Relaxed structures from a DFT study of Pt(acac) adsorbed on Pt(111)

They can include metastable forms and reference structures, such as a clean host or a free molecule. Learned potentials proposed many of the starting structures, and made any amorphous part.

A slab (C5H7O2Pt77), relaxed in rev-vdW-DF2 with the first 38 atoms held:
91
Lattice="12.1874 0 0 -6.0937 10.5546 0 0 0 25" pbc="T T F"
Pt 0 0 6
Pt 4.811 0.555 6
Pt 9.622 1.111 6
Pt 2.245 1.667 6
Pt 7.056 2.222 6
Pt -0.321 2.777 6
Pt 4.49 3.333 6
Pt 9.301 3.889 6
Pt 1.924 4.444 6
Pt 6.735 5 6
Pt -0.641 5.555 6
Pt 4.169 6.111 6
Pt -3.207 6.666 6
Pt 1.604 7.222 6
Pt 6.414 7.777 6
Pt -0.962 8.333 6
Pt 3.849 8.888 6
Pt -3.528 9.444 6
Pt 1.283 9.999 6
Pt 3.207 0.37 8.283
Pt 8.018 0.926 8.283
Pt 0.641 1.481 8.283
Pt 5.452 2.037 8.283
Pt 10.263 2.592 8.283
Pt 2.886 3.148 8.283
Pt 7.697 3.703 8.283
Pt 0.321 4.259 8.283
Pt 5.132 4.814 8.283
Pt -2.245 5.37 8.283
Pt 2.566 5.925 8.283
Pt 7.377 6.481 8.283
Pt 0 7.036 8.283
Pt 4.811 7.592 8.283
Pt -2.566 8.147 8.283
Pt 2.245 8.703 8.283
Pt -5.132 9.258 8.283
Pt -0.321 9.814 8.283
Pt 4.49 10.369 8.283
Pt 11.222 1.305 10.543
Pt 8.651 2.416 10.538
Pt 6.091 3.53 10.541
Pt -1.286 4.085 10.538
Pt 3.525 4.637 10.543
Pt 8.335 5.202 10.54
Pt 0.956 5.746 10.539
Pt 5.772 6.312 10.541
Pt -1.607 6.863 10.547
Pt 3.2 7.416 10.542
Pt 0.634 8.526 10.546
Pt 5.446 9.083 10.543
Pt 2.875 10.195 10.54
Pt 1.606 0.179 10.553
Pt 6.399 0.746 10.558
Pt 3.859 1.851 10.552
Pt 1.289 2.957 10.556
Pt -4.165 7.984 10.56
Pt -1.927 9.637 10.567
Pt 12.162 0.032 12.833
Pt 9.607 1.146 12.84
Pt 2.18 1.776 12.807
Pt 7.048 2.25 12.838
Pt -0.362 2.826 12.843
Pt 4.488 3.381 12.831
Pt 9.286 3.919 12.834
Pt 1.911 4.512 12.845
Pt 6.727 5.03 12.836
Pt -0.653 5.588 12.844
Pt 4.169 6.153 12.841
Pt -3.215 6.687 12.843
Pt 1.6 7.252 12.84
Pt 6.407 7.809 12.839
Pt 3.836 8.923 12.837
Pt 1.285 10.023 12.844
Pt 4.848 0.578 12.899
Pt -0.959 8.345 12.851
Pt -3.545 9.433 12.911
Pt 3.146 0.497 14.829
O 3.897 1.973 16.031
O 1.517 0.295 16.057
H 3.947 4.627 16.432
H 11.194 1.165 16.477
C 1.104 1.252 16.812
C 3.148 2.691 16.793
C 1.823 2.408 17.15
C -0.295 1.052 17.324
C 3.821 3.941 17.286
H 11.776 0.028 17.704
H 4.827 3.702 17.659
H 1.318 3.134 17.785
H -0.557 1.775 18.104
H 3.239 4.443 18.068

A slab (C5H7O2Pt77), relaxed in rev-vdW-DF2 with the first 38 atoms held:
91
Lattice="12.1874 0 0 -6.0937 10.5546 0 0 0 25" pbc="T T F"
Pt 0 0 6
Pt 4.811 0.555 6
Pt 9.622 1.111 6
Pt 2.245 1.667 6
Pt 7.056 2.222 6
Pt -0.321 2.777 6
Pt 4.49 3.333 6
Pt 9.301 3.889 6
Pt 1.924 4.444 6
Pt 6.735 5 6
Pt -0.641 5.555 6
Pt 4.169 6.111 6
Pt -3.207 6.666 6
Pt 1.604 7.222 6
Pt 6.414 7.777 6
Pt -0.962 8.333 6
Pt 3.849 8.888 6
Pt -3.528 9.444 6
Pt 1.283 9.999 6
Pt 3.207 0.37 8.283
Pt 8.018 0.926 8.283
Pt 0.641 1.481 8.283
Pt 5.452 2.037 8.283
Pt 10.263 2.592 8.283
Pt 2.886 3.148 8.283
Pt 7.697 3.703 8.283
Pt 0.321 4.259 8.283
Pt 5.132 4.814 8.283
Pt -2.245 5.37 8.283
Pt 2.566 5.925 8.283
Pt 7.377 6.481 8.283
Pt 0 7.036 8.283
Pt 4.811 7.592 8.283
Pt -2.566 8.147 8.283
Pt 2.245 8.703 8.283
Pt -5.132 9.258 8.283
Pt -0.321 9.814 8.283
Pt 4.49 10.369 8.283
Pt 6.431 0.728 10.533
Pt 11.232 1.286 10.543
Pt 3.863 1.839 10.533
Pt 1.29 2.953 10.534
Pt 6.116 3.507 10.532
Pt -1.272 4.064 10.542
Pt 3.548 4.619 10.531
Pt 8.353 5.165 10.531
Pt 0.974 5.729 10.532
Pt -1.593 6.843 10.531
Pt 3.225 7.404 10.547
Pt 0.656 8.514 10.533
Pt 2.907 10.187 10.546
Pt 1.598 0.173 10.583
Pt 8.685 2.386 10.56
Pt 5.805 6.306 10.583
Pt -4.168 7.954 10.585
Pt 5.478 9.05 10.583
Pt -1.94 9.615 10.564
Pt 0.07 0.04 12.832
Pt 4.87 0.558 12.824
Pt 2.31 1.699 12.828
Pt 7.089 2.21 12.84
Pt -0.275 2.789 12.841
Pt 4.536 3.317 12.835
Pt 9.334 3.889 12.848
Pt 1.956 4.429 12.837
Pt 6.773 4.962 12.838
Pt -0.605 5.536 12.838
Pt 4.192 6.043 12.829
Pt -3.147 6.611 12.818
Pt 1.602 7.175 12.835
Pt -0.904 8.303 12.829
Pt 3.811 8.767 12.788
Pt 1.307 9.989 12.836
Pt 9.636 1.169 12.894
Pt -3.443 9.422 12.881
Pt 6.457 7.749 13.012
Pt 4.445 10.248 14.78
O -3.65 9.51 15.001
C 6.776 7.854 15.118
H 7.427 6.961 15.233
H 5.49 5.509 15.621
C -4.594 8.996 15.635
C 5.486 7.652 15.798
O 4.7 8.613 16.043
C 5.11 6.291 16.296
H 4.022 6.202 16.402
C -4.78 9.481 17.044
H -5.634 10.178 17.064
H 5.577 6.134 17.285
H -3.88 10.016 17.368
H 7.171 8.657 17.731

A slab (C5H7O2Pt77), relaxed in rev-vdW-DF2 with the first 38 atoms held:
91
Lattice="12.1874 0 0 -6.0937 10.5546 0 0 0 25" pbc="T T F"
Pt 0 0 6
Pt 4.811 0.555 6
Pt 9.622 1.111 6
Pt 2.245 1.667 6
Pt 7.056 2.222 6
Pt -0.321 2.777 6
Pt 4.49 3.333 6
Pt 9.301 3.889 6
Pt 1.924 4.444 6
Pt 6.735 5 6
Pt -0.641 5.555 6
Pt 4.169 6.111 6
Pt -3.207 6.666 6
Pt 1.604 7.222 6
Pt 6.414 7.777 6
Pt -0.962 8.333 6
Pt 3.849 8.888 6
Pt -3.528 9.444 6
Pt 1.283 9.999 6
Pt 3.207 0.37 8.283
Pt 8.018 0.926 8.283
Pt 0.641 1.481 8.283
Pt 5.452 2.037 8.283
Pt 10.263 2.592 8.283
Pt 2.886 3.148 8.283
Pt 7.697 3.703 8.283
Pt 0.321 4.259 8.283
Pt 5.132 4.814 8.283
Pt -2.245 5.37 8.283
Pt 2.566 5.925 8.283
Pt 7.377 6.481 8.283
Pt 0 7.036 8.283
Pt 4.811 7.592 8.283
Pt -2.566 8.147 8.283
Pt 2.245 8.703 8.283
Pt -5.132 9.258 8.283
Pt -0.321 9.814 8.283
Pt 4.49 10.369 8.283
Pt 1.612 0.184 10.542
Pt 6.416 0.731 10.533
Pt 11.228 1.299 10.535
Pt 3.854 1.855 10.532
Pt 8.665 2.405 10.541
Pt 1.294 2.968 10.537
Pt 6.109 3.518 10.538
Pt -1.275 4.074 10.541
Pt 8.354 5.194 10.544
Pt 0.958 5.743 10.542
Pt -4.152 7.952 10.546
Pt 0.644 8.504 10.537
Pt 5.466 9.075 10.538
Pt -1.918 9.623 10.539
Pt 2.889 10.176 10.53
Pt 3.543 4.653 10.584
Pt 5.76 6.295 10.588
Pt -1.625 6.844 10.579
Pt 3.225 7.385 10.588
Pt 0.009 0.064 12.839
Pt 4.822 0.548 12.837
Pt 9.633 1.119 12.841
Pt 2.26 1.687 12.838
Pt 7.073 2.165 12.834
Pt -0.311 2.789 12.839
Pt 4.493 3.306 12.819
Pt 9.337 3.872 12.839
Pt 1.912 4.443 12.834
Pt 6.764 4.875 12.773
Pt 1.589 7.236 12.844
Pt 6.409 7.912 12.775
Pt -0.953 8.338 12.846
Pt 3.842 8.924 12.822
Pt -3.496 9.478 12.839
Pt 1.293 9.991 12.835
Pt -0.633 5.56 12.852
Pt -3.178 6.676 12.954
Pt 4.153 6.116 13.063
Pt 7.121 6.452 14.763
C 4.09 6.11 15.249
H 3.014 5.988 15.427
H 3.208 3.574 15.648
H 2.664 8.385 15.652
C 4.851 4.957 15.78
C 4.573 7.404 15.786
O 6.099 4.965 15.942
O 5.791 7.677 15.947
H 4.733 2.883 16.317
C 4.087 3.768 16.282
C 3.559 8.386 16.292
H 3.992 9.393 16.341
H 3.727 3.988 17.302
H 3.25 8.079 17.307

A slab (C5H7O2Pt77), relaxed in rev-vdW-DF2 with the first 38 atoms held:
91
Lattice="12.1874 0 0 -6.0937 10.5546 0 0 0 25" pbc="T T F"
Pt 0 0 6
Pt 4.811 0.555 6
Pt 9.622 1.111 6
Pt 2.245 1.667 6
Pt 7.056 2.222 6
Pt -0.321 2.777 6
Pt 4.49 3.333 6
Pt 9.301 3.889 6
Pt 1.924 4.444 6
Pt 6.735 5 6
Pt -0.641 5.555 6
Pt 4.169 6.111 6
Pt -3.207 6.666 6
Pt 1.604 7.222 6
Pt 6.414 7.777 6
Pt -0.962 8.333 6
Pt 3.849 8.888 6
Pt -3.528 9.444 6
Pt 1.283 9.999 6
Pt 3.207 0.37 8.283
Pt 8.018 0.926 8.283
Pt 0.641 1.481 8.283
Pt 5.452 2.037 8.283
Pt 10.263 2.592 8.283
Pt 2.886 3.148 8.283
Pt 7.697 3.703 8.283
Pt 0.321 4.259 8.283
Pt 5.132 4.814 8.283
Pt -2.245 5.37 8.283
Pt 2.566 5.925 8.283
Pt 7.377 6.481 8.283
Pt 0 7.036 8.283
Pt 4.811 7.592 8.283
Pt -2.566 8.147 8.283
Pt 2.245 8.703 8.283
Pt -5.132 9.258 8.283
Pt -0.321 9.814 8.283
Pt 4.49 10.369 8.283
Pt 1.609 0.215 10.54
Pt 11.23 1.307 10.54
Pt 3.863 1.854 10.548
Pt 8.65 2.402 10.545
Pt -1.292 4.065 10.539
Pt 8.326 5.181 10.537
Pt 0.961 5.711 10.525
Pt -1.61 6.849 10.533
Pt 3.238 7.392 10.528
Pt -4.174 7.966 10.533
Pt 0.635 8.528 10.518
Pt 5.465 9.087 10.525
Pt -1.931 9.646 10.532
Pt 6.437 0.705 10.626
Pt 1.305 2.995 10.59
Pt 6.095 3.496 10.55
Pt 3.53 4.622 10.583
Pt 5.76 6.279 10.569
Pt 2.863 10.181 10.576
Pt 1.511 7.304 12.653
Pt 0.016 0.023 12.834
Pt 9.639 1.145 12.827
Pt -0.302 2.806 12.848
Pt 9.301 3.897 12.84
Pt -0.67 5.56 12.821
Pt -3.223 6.677 12.834
Pt 6.432 7.784 12.831
Pt -1.027 8.353 12.81
Pt 3.9 8.914 12.779
Pt -3.538 9.465 12.831
Pt 4.797 0.572 12.861
Pt 2.247 1.699 12.855
Pt 7.069 2.219 12.871
Pt 4.507 3.318 12.862
Pt 6.766 4.988 12.852
Pt 4.255 6.083 12.908
Pt 1.923 4.497 13.003
Pt 1.289 9.966 13.1
Pt 2.52 6.376 14.778
C 1.373 9.426 15.242
H 9.373 0.748 15.635
H 1.011 10.404 15.591
C 0.442 8.349 15.676
C 2.769 9.209 15.664
H -1.27 9.672 15.681
O 0.748 7.134 15.803
O 3.32 8.075 15.758
H -1.629 7.954 16.087
H 4.627 10.197 16.088
C -0.906 8.771 16.194
C 3.55 10.384 16.178
H 3.301 10.527 17.244
H -0.799 9.004 17.269

A slab (C5H7O2Pt77), relaxed in rev-vdW-DF2 with the first 38 atoms held:
91
Lattice="12.1874 0 0 -6.0937 10.5546 0 0 0 25" pbc="T T F"
Pt 0 0 6
Pt 4.811 0.555 6
Pt 9.622 1.111 6
Pt 2.245 1.667 6
Pt 7.056 2.222 6
Pt -0.321 2.777 6
Pt 4.49 3.333 6
Pt 9.301 3.889 6
Pt 1.924 4.444 6
Pt 6.735 5 6
Pt -0.641 5.555 6
Pt 4.169 6.111 6
Pt -3.207 6.666 6
Pt 1.604 7.222 6
Pt 6.414 7.777 6
Pt -0.962 8.333 6
Pt 3.849 8.888 6
Pt -3.528 9.444 6
Pt 1.283 9.999 6
Pt 3.207 0.37 8.283
Pt 8.018 0.926 8.283
Pt 0.641 1.481 8.283
Pt 5.452 2.037 8.283
Pt 10.263 2.592 8.283
Pt 2.886 3.148 8.283
Pt 7.697 3.703 8.283
Pt 0.321 4.259 8.283
Pt 5.132 4.814 8.283
Pt -2.245 5.37 8.283
Pt 2.566 5.925 8.283
Pt 7.377 6.481 8.283
Pt 0 7.036 8.283
Pt 4.811 7.592 8.283
Pt -2.566 8.147 8.283
Pt 2.245 8.703 8.283
Pt -5.132 9.258 8.283
Pt -0.321 9.814 8.283
Pt 4.49 10.369 8.283
Pt 6.416 0.744 10.534
Pt 11.235 1.286 10.549
Pt 3.865 1.86 10.523
Pt 8.662 2.412 10.536
Pt 1.279 2.973 10.522
Pt -1.297 4.088 10.53
Pt 3.53 4.635 10.541
Pt 8.322 5.189 10.548
Pt 0.964 5.752 10.529
Pt 5.777 6.293 10.541
Pt -1.611 6.864 10.545
Pt 3.218 7.414 10.539
Pt 0.639 8.528 10.53
Pt 2.894 10.186 10.538
Pt 1.608 0.178 10.573
Pt 6.098 3.529 10.552
Pt -4.168 7.98 10.573
Pt 5.473 9.078 10.624
Pt -1.953 9.637 10.598
Pt 4.836 0.593 12.848
Pt 9.599 1.143 12.83
Pt 2.279 1.742 12.774
Pt 7.059 2.233 12.837
Pt -0.323 2.832 12.8
Pt 4.481 3.349 12.848
Pt 9.3 3.902 12.838
Pt 1.925 4.481 12.835
Pt -0.59 5.57 12.835
Pt 4.142 6.127 12.842
Pt -3.072 6.687 12.778
Pt 1.611 7.247 12.84
Pt 6.358 7.769 12.847
Pt -0.904 8.371 12.845
Pt 1.281 10.029 12.841
Pt 12.143 0.043 12.909
Pt 6.679 4.946 12.883
Pt 3.793 8.909 12.858
Pt -3.509 9.502 12.998
Pt 7.564 6.393 14.784
O 0.362 0.622 14.992
H -5.023 8.849 14.977
C -4.122 9.484 15.086
C 1.483 0.263 15.453
C -3.136 8.718 15.846
H -1.524 10.151 15.819
H 3.173 1.432 16.043
O -3.366 7.489 16.057
C 2.165 1.186 16.414
H -1.088 8.506 16.385
C -1.863 9.282 16.4
H 1.582 2.109 16.513
H 2.281 0.707 17.399
H -2.014 9.59 17.448
